Relaxed structures: Cmc21 Al4CO4(010) on P42/mnm GeO2(100)

1 cell of Al4CO4(010) on 4 of GeO2(100), with [100] along [001]; the film is strained by +0.3% and −3.0% in the plane and +1.4% along its normal. The learned potential PET-MAD placed the film on the substrate, for up to three pairs of terminations. DFT then relaxed up to 6 Å on each side of the interface, with the rest of the substrate held and the rest of the film rigid, and the same atoms of each slab alone.

The interface (40 Al, 10 C, 32 Ge and 104 O atoms), relaxed in r2SCAN+rVV10:
186
Lattice="5.7505 0 0 0 8.7991 0 0 0 53.76" pbc="T T F"
O 2.874 1.603 7.025
O 5.75 1.603 7.025
O 2.874 6.002 7.025
O 5.75 6.002 7.025
Ge 1.437 2.125 7.997
Ge 4.312 2.125 7.997
Ge 1.437 6.524 7.997
Ge 4.312 6.524 7.997
O 0 3.203 8.768
O 2.875 3.203 8.768
O 0 7.603 8.768
O 2.875 7.603 8.768
O 1.438 0.923 9.382
O 4.313 0.923 9.382
O 1.438 5.323 9.382
O 4.313 5.323 9.382
Ge 0 0.002 10.196
Ge 2.875 0.002 10.196
Ge 0 4.402 10.196
Ge 2.875 4.402 10.196
O 1.438 3.545 11.04
O 4.313 3.545 11.04
O 1.438 7.944 11.04
O 4.313 7.944 11.04
O 0 1.345 11.548
O 2.875 1.345 11.548
O 0 5.744 11.548
O 2.875 5.744 11.548
Ge 1.438 2.2 12.399
Ge 4.313 2.2 12.399
Ge 1.438 6.599 12.399
Ge 4.313 6.599 12.399
O 0 3.055 13.255
O 2.875 3.055 13.255
O 0 7.455 13.255
O 2.875 7.455 13.255
O 1.438 0.856 13.743
O 4.313 0.856 13.743
O 1.438 5.255 13.743
O 4.313 5.255 13.743
Ge 0 0 14.599
Ge 2.875 0 14.599
Ge 0 4.4 14.599
Ge 2.875 4.4 14.599
O 1.438 3.544 15.454
O 4.313 3.544 15.454
O 1.438 7.943 15.454
O 4.313 7.943 15.454
O 0 1.344 15.943
O 2.875 1.344 15.943
O 0 5.744 15.943
O 2.875 5.744 15.943
Ge 1.438 2.2 16.798
Ge 4.313 2.2 16.798
Ge 1.438 6.599 16.798
Ge 4.313 6.599 16.798
O 0 3.055 17.654
O 2.875 3.055 17.654
O 0 7.455 17.654
O 2.875 7.455 17.654
O 1.438 0.856 18.142
O 4.313 0.856 18.142
O 1.438 5.255 18.142
O 4.313 5.255 18.142
Ge 0 0 18.998
Ge 2.875 0 18.998
Ge 0 4.4 18.998
Ge 2.875 4.4 18.998
O 1.436 3.526 19.846
O 4.299 3.517 19.849
O 1.443 7.936 19.824
O 4.316 7.933 19.809
O 2.867 1.295 20.384
O 5.743 1.313 20.382
O 0.003 5.673 20.374
O 2.897 5.765 20.36
Ge 1.448 2.152 21.231
Ge 4.263 2.166 21.24
Ge 1.433 6.673 21.177
Ge 4.352 6.661 21.163
O 5.727 3.061 21.993
O 2.828 3.16 22.046
O 5.749 7.419 22.036
O 2.916 7.481 22.022
O 1.514 5.369 22.528
O 1.475 0.987 22.702
O 4.312 1.002 22.699
O 4.297 5.22 22.709
Ge 0.078 4.489 23.006
Ge 2.957 8.631 23.434
Ge 2.785 4.439 23.569
Ge 0.084 0.326 23.912
O 0.95 3.872 24.35
O 1.547 8.082 24.404
O 4.374 8.12 24.42
O 3.222 2.97 24.607
O 3.015 5.572 24.886
C 0.17 1.428 25.541
Al 1.678 2.617 25.62
Al 4.371 2.46 25.854
Al 3.096 4.995 26.486
O 2.989 1.682 26.659
O 4.574 4.006 26.773
Al 0.224 0.111 26.88
O 1.676 3.977 26.857
Al 0.233 4.285 27.826
O 3.105 6.142 27.772
O 1.591 8.431 27.872
O 4.574 8.464 27.864
Al 3.062 0.686 28.073
Al 1.785 6.857 28.731
Al 4.406 6.884 28.73
O 0.191 2.87 28.943
C 0.213 5.856 28.978
C 3.072 1.431 29.862
O 3.09 7.285 29.951
Al 1.512 2.447 30.143
Al 4.631 2.446 30.148
Al 0.198 5.032 30.716
O 1.671 4.022 31.012
O 4.475 4.024 31.011
O 0.199 1.664 31.068
Al 3.074 8.697 31.073
Al 3.072 4.295 32.103
O 0.2 6.065 32.109
O 1.672 8.424 32.167
O 4.476 8.422 32.166
Al 0.198 0.632 32.463
Al 1.511 6.85 33.029
Al 4.64 6.848 33.031
O 3.075 2.884 33.236
C 3.075 5.839 33.284
C 0.199 1.442 34.202
O 0.2 7.286 34.248
Al 4.385 2.45 34.456
Al 1.765 2.45 34.455
Al 3.074 5.032 35.023
O 1.6 4.024 35.319
O 4.546 4.022 35.32
O 3.074 1.664 35.376
Al 0.199 8.697 35.381
Al 0.197 4.295 36.411
O 3.075 6.065 36.417
O 1.601 8.422 36.474
O 4.548 8.424 36.475
Al 3.074 0.632 36.771
Al 1.764 6.848 37.339
Al 4.386 6.85 37.337
O 0.2 2.884 37.544
C 0.199 5.839 37.592
C 3.074 1.442 38.51
O 3.075 7.286 38.556
Al 1.509 2.45 38.764
Al 4.64 2.45 38.763
Al 0.198 5.032 39.331
O 1.671 4.022 39.628
O 4.475 4.024 39.627
O 0.199 1.664 39.684
Al 3.074 8.697 39.689
Al 3.072 4.295 40.72
O 0.2 6.065 40.725
O 1.672 8.424 40.783
O 4.476 8.422 40.782
Al 0.198 0.632 41.079
Al 1.52 6.846 41.627
Al 4.63 6.845 41.628
C 3.074 5.84 41.922
O 3.073 2.913 41.951
C 0.197 1.536 42.783
O 0.199 7.305 42.794
Al 1.758 2.528 43.172
Al 4.388 2.527 43.174
Al 3.073 5.139 43.727
Al 0.198 8.737 43.848
O 1.572 4.13 43.974
O 4.574 4.131 43.973
O 3.072 1.844 44.26
Al 0.198 4.788 44.901
O 1.555 8.475 44.879
O 4.59 8.476 44.878
O 3.072 6.122 45.163
Al 3.072 0.406 45.285
Al 1.735 7.021 46.008
Al 4.41 7.021 46.005
C 0.196 6.011 46.266
O 3.073 8.062 46.766

The strained slab of Cmc21 Al4CO4(010) alone (40 Al, 10 C and 40 O atoms), relaxed in r2SCAN+rVV10:
90
Lattice="5.7505 0 0 0 8.7991 0 0 0 35.84" pbc="T T F"
O 3.072 3.632 7.045
C 0.196 1.579 7.537
Al 1.736 2.592 7.8
Al 4.407 2.591 7.8
Al 3.071 4.758 8.52
O 3.071 1.71 8.664
Al 0.196 0.364 8.913
O 1.552 4.041 8.93
O 4.59 4.04 8.931
O 3.071 6.196 9.548
O 1.575 8.488 9.825
O 4.569 8.488 9.824
Al 0.196 4.3 9.965
Al 3.072 0.7 10.079
Al 1.758 6.889 10.631
Al 4.385 6.889 10.631
O 0.197 2.875 11.026
C 0.196 5.903 11.024
C 3.073 1.403 11.889
O 3.072 7.276 11.859
Al 1.515 2.411 12.187
Al 4.63 2.412 12.188
Al 0.196 5.012 12.733
O 1.669 3.984 13.034
O 4.474 3.986 13.033
O 0.198 1.626 13.09
Al 3.073 8.659 13.095
Al 3.071 4.256 14.126
O 0.198 6.027 14.131
O 1.671 8.386 14.189
O 4.475 8.384 14.188
Al 0.197 0.594 14.485
Al 1.509 6.812 15.052
Al 4.638 6.81 15.053
O 3.073 2.846 15.258
C 3.073 5.801 15.306
C 0.198 1.404 16.224
O 0.198 7.248 16.27
Al 1.763 2.412 16.477
Al 4.383 2.412 16.478
Al 3.072 4.994 17.045
O 1.599 3.986 17.341
O 4.544 3.984 17.342
O 3.073 1.626 17.398
Al 0.197 8.659 17.403
Al 0.196 4.256 18.433
O 3.074 6.027 18.439
O 1.6 8.384 18.496
O 4.546 8.386 18.497
Al 3.072 0.594 18.793
Al 1.763 6.81 19.361
Al 4.385 6.812 19.36
O 0.198 2.846 19.567
C 0.198 5.801 19.614
C 3.073 1.404 20.532
O 3.074 7.248 20.578
Al 1.508 2.412 20.786
Al 4.638 2.412 20.785
Al 0.197 4.994 21.353
O 1.669 3.984 21.65
O 4.474 3.986 21.649
O 0.198 1.626 21.706
Al 3.073 8.659 21.711
Al 3.071 4.256 22.741
O 0.198 6.027 22.747
O 1.671 8.386 22.805
O 4.475 8.384 22.804
Al 0.197 0.594 23.101
Al 1.518 6.808 23.649
Al 4.628 6.807 23.65
C 3.072 5.802 23.943
O 3.072 2.875 23.973
C 0.196 1.498 24.805
O 0.198 7.267 24.816
Al 1.757 2.49 25.194
Al 4.386 2.489 25.196
Al 3.071 5.101 25.749
Al 0.196 8.699 25.87
O 1.571 4.092 25.996
O 4.573 4.093 25.995
O 3.071 1.806 26.282
Al 0.196 4.75 26.923
O 1.553 8.437 26.901
O 4.588 8.438 26.9
O 3.07 6.084 27.185
Al 3.071 0.368 27.308
Al 1.734 6.983 28.03
Al 4.409 6.983 28.026
C 0.195 5.973 28.288
O 3.071 8.024 28.787
